Relaxed structures from a DFT study of the reaction 2 As (top layer) → As2(g) + a dimer vacancy (desorption of a group V dimer) at the two atoms of one dimer (bare As and bare As) on clean GaAs(001)-c(4×4)β

They can include metastable forms and reference structures, such as a clean host or a free molecule. Learned potentials proposed many of the starting structures, and made any amorphous part.

A slab (As36Ga24H12), relaxed in r2SCAN+rVV10 with the first 28 atoms held:
72
Lattice="11.2954 0 0 0 11.2954 0 0 0 25" pbc="T T F"
H 0.589 0.589 6
H 6.237 0.589 6
H 2.235 2.235 6
H 7.882 2.235 6
H 5.058 5.058 6
H 10.706 5.058 6
H 0.589 6.237 6
H 6.237 6.237 6
H 2.235 7.882 6
H 7.882 7.882 6
H 5.058 10.706 6
H 10.706 10.706 6
As 1.412 1.412 6.994
As 7.06 1.412 6.994
As 4.236 4.236 6.994
As 9.883 4.236 6.994
As 1.412 7.06 6.994
As 7.06 7.06 6.994
As 4.236 9.883 6.994
As 9.883 9.883 6.994
Ga 2.824 0 8.406
Ga 8.472 0 8.406
Ga 0 2.824 8.406
Ga 5.648 2.824 8.406
Ga 2.824 5.648 8.406
Ga 8.472 5.648 8.406
Ga 0 8.472 8.406
Ga 5.648 8.472 8.406
As 9.877 1.432 9.819
As 4.222 1.468 9.817
As 1.467 4.223 9.817
As 7.085 4.22 9.811
As 4.221 7.085 9.811
As 9.875 7.113 9.813
As 1.432 9.877 9.819
As 7.112 9.876 9.813
Ga 0.012 0.012 11.242
Ga 5.683 0.034 11.178
Ga 8.542 2.898 11.248
Ga 5.634 5.634 11.208
Ga 0.033 5.683 11.179
Ga 2.898 8.542 11.248
Ga 2.919 2.92 11.3
Ga 8.594 8.595 11.276
As 7.102 7.102 12.493
As 1.456 1.457 12.575
As 7.101 1.453 12.596
As 9.99 4.26 12.629
As 1.454 7.101 12.596
As 4.26 9.99 12.629
As 4.296 4.296 12.796
As 9.951 9.951 12.8
Ga 8.489 5.733 13.913
Ga 5.732 8.489 13.913
Ga 2.839 0.089 14.073
Ga 5.638 2.672 14.144
Ga 0.088 2.84 14.074
Ga 2.672 5.639 14.145
Ga 8.563 0.239 14.151
Ga 0.238 8.562 14.15
As 7.28 4.184 15.319
As 9.992 6.971 15.345
As 4.186 7.279 15.321
As 6.97 9.993 15.343
As 10.12 1.419 15.621
As 4.087 1.514 15.632
As 1.514 4.087 15.631
As 1.419 10.119 15.619
As 9.028 3.358 16.739
As 10.87 5.207 16.722
As 3.357 9.028 16.74
As 5.207 10.869 16.721

A slab (As36Ga24H12), relaxed in r2SCAN+rVV10 with the first 28 atoms held:
72
Lattice="11.2954 0 0 0 11.2954 0 0 0 25" pbc="T T F"
H 0.589 0.589 6
H 6.237 0.589 6
H 2.235 2.235 6
H 7.882 2.235 6
H 5.058 5.058 6
H 10.706 5.058 6
H 0.589 6.237 6
H 6.237 6.237 6
H 2.235 7.882 6
H 7.882 7.882 6
H 5.058 10.706 6
H 10.706 10.706 6
As 1.412 1.412 6.994
As 7.06 1.412 6.994
As 4.236 4.236 6.994
As 9.883 4.236 6.994
As 1.412 7.06 6.994
As 7.06 7.06 6.994
As 4.236 9.883 6.994
As 9.883 9.883 6.994
Ga 2.824 0 8.406
Ga 8.472 0 8.406
Ga 0 2.824 8.406
Ga 5.648 2.824 8.406
Ga 2.824 5.648 8.406
Ga 8.472 5.648 8.406
Ga 0 8.472 8.406
Ga 5.648 8.472 8.406
As 9.879 1.432 9.812
As 4.23 1.46 9.821
As 1.46 4.23 9.822
As 7.079 4.231 9.812
As 4.231 7.079 9.812
As 9.877 7.107 9.821
As 1.432 9.879 9.813
As 7.108 9.877 9.821
Ga 0.016 0.017 11.232
Ga 5.674 0.026 11.2
Ga 8.532 2.885 11.221
Ga 0.026 5.674 11.201
Ga 5.663 5.664 11.231
Ga 2.885 8.532 11.221
Ga 2.957 2.957 11.279
Ga 8.603 8.603 11.279
As 1.487 1.487 12.551
As 7.105 1.456 12.59
As 9.918 4.273 12.615
As 1.457 7.104 12.59
As 7.133 7.134 12.553
As 4.272 9.92 12.614
As 4.313 4.311 12.803
As 9.96 9.959 12.8
Ga 11.27 2.754 13.984
Ga 8.402 5.625 13.987
Ga 5.623 8.405 13.986
Ga 2.755 11.27 13.984
Ga 8.514 0.216 14.14
Ga 5.868 2.865 14.142
Ga 2.868 5.866 14.141
Ga 0.218 8.515 14.139
As 4.174 1.536 15.466
As 1.54 4.169 15.466
As 9.821 7.184 15.463
As 7.187 9.817 15.465
As 10.084 1.408 15.627
As 7.06 4.433 15.631
As 4.434 7.06 15.63
As 1.409 10.084 15.628
As 10.783 5.13 15.975
As 5.135 10.78 15.985
As 9.055 3.401 16.658
As 3.4 9.051 16.661

A slab (As36Ga24H12), relaxed in r2SCAN+rVV10 with the first 28 atoms held:
72
Lattice="11.2954 0 0 0 11.2954 0 0 0 25" pbc="T T F"
H 0.589 0.589 6
H 6.237 0.589 6
H 2.235 2.235 6
H 7.882 2.235 6
H 5.058 5.058 6
H 10.706 5.058 6
H 0.589 6.237 6
H 6.237 6.237 6
H 2.235 7.882 6
H 7.882 7.882 6
H 5.058 10.706 6
H 10.706 10.706 6
As 1.412 1.412 6.994
As 7.06 1.412 6.994
As 4.236 4.236 6.994
As 9.883 4.236 6.994
As 1.412 7.06 6.994
As 7.06 7.06 6.994
As 4.236 9.883 6.994
As 9.883 9.883 6.994
Ga 2.824 0 8.406
Ga 8.472 0 8.406
Ga 0 2.824 8.406
Ga 5.648 2.824 8.406
Ga 2.824 5.648 8.406
Ga 8.472 5.648 8.406
Ga 0 8.472 8.406
Ga 5.648 8.472 8.406
As 9.867 1.444 9.822
As 4.23 1.459 9.823
As 1.466 4.226 9.811
As 7.092 4.219 9.822
As 4.224 7.083 9.811
As 9.874 7.113 9.811
As 1.435 9.871 9.811
As 7.107 9.878 9.823
Ga 5.673 0.025 11.198
Ga 5.646 5.641 11.215
Ga 0.054 5.701 11.169
Ga 2.878 8.525 11.234
Ga 11.289 11.294 11.215
Ga 2.944 2.941 11.28
Ga 8.56 2.912 11.268
Ga 8.589 8.592 11.28
As 1.457 1.46 12.532
As 7.107 7.106 12.532
As 7.105 1.457 12.612
As 9.979 4.333 12.626
As 1.455 7.102 12.596
As 4.271 9.92 12.619
As 4.28 4.328 12.802
As 9.976 9.928 12.802
Ga 0.205 2.961 13.981
Ga 8.607 5.853 13.982
Ga 5.614 8.374 13.975
Ga 2.726 11.263 13.975
Ga 8.464 0.112 14.111
Ga 5.76 2.816 14.11
Ga 2.771 5.805 14.192
Ga 0.157 8.418 14.192
As 10.106 1.399 15.517
As 4.117 1.533 15.519
As 7.048 4.456 15.516
As 7.182 9.764 15.52
As 1.544 4.171 15.611
As 4.4 7.044 15.605
As 9.819 7.192 15.611
As 1.396 10.048 15.605
As 9.132 3.483 15.882
As 5.101 10.747 15.879
As 10.835 5.187 16.628
As 3.4 9.048 16.637

A slab (As36Ga24H12), relaxed in r2SCAN+rVV10 with the first 28 atoms held:
72
Lattice="11.2954 0 0 0 11.2954 0 0 0 25" pbc="T T F"
H 0.589 0.589 6
H 6.237 0.589 6
H 2.235 2.235 6
H 7.882 2.235 6
H 5.058 5.058 6
H 10.706 5.058 6
H 0.589 6.237 6
H 6.237 6.237 6
H 2.235 7.882 6
H 7.882 7.882 6
H 5.058 10.706 6
H 10.706 10.706 6
As 1.412 1.412 6.994
As 7.06 1.412 6.994
As 4.236 4.236 6.994
As 9.883 4.236 6.994
As 1.412 7.06 6.994
As 7.06 7.06 6.994
As 4.236 9.883 6.994
As 9.883 9.883 6.994
Ga 2.824 0 8.406
Ga 8.472 0 8.406
Ga 0 2.824 8.406
Ga 5.648 2.824 8.406
Ga 2.824 5.648 8.406
Ga 8.472 5.648 8.406
Ga 0 8.472 8.406
Ga 5.648 8.472 8.406
As 9.866 1.444 9.821
As 4.224 1.464 9.811
As 1.464 4.224 9.811
As 7.092 4.218 9.821
As 4.218 7.092 9.821
As 9.871 7.112 9.811
As 1.444 9.866 9.821
As 7.112 9.871 9.811
Ga 5.692 0.045 11.16
Ga 5.628 5.628 11.212
Ga 0.045 5.692 11.16
Ga 11.276 11.277 11.211
Ga 2.918 2.918 11.285
Ga 8.555 2.907 11.271
Ga 2.907 8.555 11.271
Ga 8.566 8.566 11.285
As 1.43 1.43 12.544
As 7.078 7.078 12.543
As 7.1 1.453 12.59
As 9.978 4.33 12.621
As 1.453 7.1 12.59
As 4.33 9.977 12.621
As 4.29 4.29 12.793
As 9.938 9.938 12.792
Ga 2.947 0.178 13.986
Ga 0.179 2.947 13.986
Ga 8.593 5.825 13.986
Ga 5.825 8.593 13.986
Ga 8.355 0.051 14.133
Ga 5.7 2.709 14.135
Ga 2.709 5.7 14.135
Ga 0.051 8.355 14.133
As 10.045 1.388 15.459
As 7.032 4.4 15.462
As 4.4 7.033 15.462
As 1.387 10.045 15.459
As 4.131 1.527 15.632
As 1.527 4.132 15.632
As 9.779 7.175 15.632
As 7.174 9.78 15.632
As 9.095 3.449 15.949
As 3.449 9.095 15.95
As 10.822 5.175 16.641
As 5.174 10.823 16.642
